Relaxed surfaces of Pd4As3Se5 (R3)

Miller indices refer to the conventional cell with roughly a = 8.7 Å, c = 10.7 Å. A slab's termination, or an adsorbate's site, needn't be the most stable one. Unless it was free, the lattice is the bulk crystal's, which may come from another functional.

A (10-11) slab (6 As, 8 Pd and 10 Se atoms), relaxed in RPBE with the first 16 atoms held:
24
Lattice="6.2625 0 0 -0.0353 6.2624 0 0 0 25.0895" pbc="T T F"
Se 4.091 3.839 5.811
Se 0.88 5.495 5.856
Pd 0.158 3.089 6.613
Pd 3.292 6.162 6.68
Se 2.575 2.397 7.088
As 5.728 0.671 7.208
Se 5.539 3.826 9.032
As 2.359 5.551 9.012
Pd 0.043 0.043 9.686
Pd 3.051 3.169 9.736
Se 3.83 0.702 10.427
As 0.708 2.399 10.437
Se 3.832 3.853 12.152
Se 0.68 5.578 12.163
Pd -0.006 3.086 12.823
Pd 3.187 0.012 12.923
As 5.574 0.749 13.588
Se 2.427 2.418 13.554
As 2.605 5.635 15.414
Se 5.787 3.876 15.468
Pd 0.284 0.157 15.878
Pd 3.314 3.162 15.913
Se 4.102 0.819 16.729
As 1.083 2.39 16.683

A (10-11) slab with C added as an adsorbate (6 As, 1 C, 8 Pd and 10 Se atoms), relaxed in RPBE with the first 16 atoms held:
25
Lattice="6.2625 0 0 -0.0353 6.2624 0 0 0 25.0895" pbc="T T F"
Se 4.106 0.824 5.853
As 1.085 2.395 5.896
Pd 0.288 0.161 6.703
Pd 3.317 3.17 6.664
Se 5.789 3.879 7.113
As 2.609 5.641 7.171
As 5.573 0.739 8.992
Se 2.428 2.442 9.018
Pd 3.187 0.012 9.666
Pd -0.006 3.086 9.766
Se 3.832 3.853 10.437
Se 0.68 5.578 10.427
Se 3.83 0.702 12.162
As 0.708 2.399 12.152
Pd 0.043 0.043 12.903
Pd 3.051 3.169 12.853
Se 5.566 3.861 13.511
As 2.348 5.541 13.559
As 5.649 0.881 15.339
Se 2.599 2.388 15.322
Pd 3.28 0.078 15.813
Pd 0.365 3.104 15.969
C 6.115 5.792 16.622
Se 4.696 4.575 16.958
Se 1.494 5.207 17.235

A (10-11) slab with C added as an adsorbate (6 As, 1 C, 8 Pd and 10 Se atoms), relaxed in RPBE with the first 16 atoms held:
25
Lattice="6.2625 0 0 -0.0353 6.2624 0 0 0 25.0895" pbc="T T F"
Se 4.091 3.839 5.811
Se 0.88 5.495 5.856
Pd 0.158 3.089 6.613
Pd 3.292 6.162 6.68
Se 2.575 2.397 7.088
As 5.728 0.671 7.208
Se 5.539 3.826 9.032
As 2.359 5.551 9.012
Pd 0.043 0.043 9.686
Pd 3.051 3.169 9.736
Se 3.83 0.702 10.427
As 0.708 2.399 10.437
Se 3.832 3.853 12.152
Se 0.68 5.578 12.163
Pd -0.006 3.086 12.823
Pd 3.187 0.012 12.923
As 5.548 0.738 13.581
Se 2.448 2.419 13.559
Se 5.789 3.937 15.324
As 2.493 5.492 15.354
Pd 0.169 0.056 15.822
Pd 3.52 3.212 15.962
C 2.993 0.631 16.604
As 1.557 1.844 16.964
Se 4.658 1.236 17.189

A (10-11) slab (6 As, 8 Pd and 10 Se atoms), relaxed in RPBE with the first 16 atoms held:
24
Lattice="6.2625 0 0 -0.0353 6.2624 0 0 0 25.0895" pbc="T T F"
Se 4.106 0.824 5.853
As 1.085 2.395 5.896
Pd 0.288 0.161 6.703
Pd 3.317 3.17 6.664
Se 5.789 3.879 7.113
As 2.609 5.641 7.171
As 5.573 0.739 8.992
Se 2.428 2.442 9.018
Pd 3.187 0.012 9.666
Pd -0.006 3.086 9.766
Se 3.832 3.853 10.437
Se 0.68 5.578 10.427
Se 3.83 0.702 12.162
As 0.708 2.399 12.152
Pd 0.043 0.043 12.903
Pd 3.051 3.169 12.853
Se 5.549 3.837 13.502
As 2.364 5.535 13.573
As 5.729 0.677 15.371
Se 2.58 2.399 15.478
Pd 3.296 6.164 15.9
Pd 0.162 3.096 15.954
Se 0.88 5.499 16.724
Se 4.1 3.838 16.755

A (10-11) slab with CH3 added as an adsorbate (6 As, 1 C, 3 H, 8 Pd and 10 Se atoms), relaxed in RPBE with the first 16 atoms held:
28
Lattice="6.2625 0 0 -0.0353 6.2624 0 0 0 25.0895" pbc="T T F"
Se 4.091 3.839 5.811
Se 0.88 5.495 5.856
Pd 0.158 3.089 6.613
Pd 3.292 6.162 6.68
Se 2.575 2.397 7.088
As 5.728 0.671 7.208
Se 5.539 3.826 9.032
As 2.359 5.551 9.012
Pd 0.043 0.043 9.686
Pd 3.051 3.169 9.736
Se 3.83 0.702 10.427
As 0.708 2.399 10.437
Se 3.832 3.853 12.152
Se 0.68 5.578 12.163
Pd -0.006 3.086 12.823
Pd 3.187 0.012 12.923
Se 2.426 2.425 13.497
As 5.562 0.749 13.578
Se 5.729 3.989 15.512
As 2.592 5.666 15.466
Pd 0.24 0.178 15.962
Pd 3.353 3.279 16.047
As 1.079 2.457 16.634
Se 4.093 0.879 16.792
C 0.688 2.796 18.566
H 5.904 2.56 18.79
H 0.904 3.846 18.793
H 1.357 2.143 19.141

A (10-11) slab with CH3 added as an adsorbate (6 As, 1 C, 3 H, 8 Pd and 10 Se atoms), relaxed in RPBE with the first 16 atoms held:
28
Lattice="6.2625 0 0 -0.0353 6.2624 0 0 0 25.0895" pbc="T T F"
Se 4.106 0.824 5.853
As 1.085 2.395 5.896
Pd 0.288 0.161 6.703
Pd 3.317 3.17 6.664
Se 5.789 3.879 7.113
As 2.609 5.641 7.171
As 5.573 0.739 8.992
Se 2.428 2.442 9.018
Pd 3.187 0.012 9.666
Pd -0.006 3.086 9.766
Se 3.832 3.853 10.437
Se 0.68 5.578 10.427
Se 3.83 0.702 12.162
As 0.708 2.399 12.152
Pd 0.043 0.043 12.903
Pd 3.051 3.169 12.853
As 2.347 5.541 13.547
Se 5.57 3.831 13.561
As 5.633 0.701 15.324
Se 2.474 2.446 15.399
Pd 3.186 6.239 15.864
Pd -0.011 3.117 16.03
Se 3.903 3.919 16.7
Se 0.789 5.599 16.697
C 0.244 2.584 18.076
H 1.265 2.214 18.197
H 5.771 1.812 18.319
H 0.076 3.488 18.67
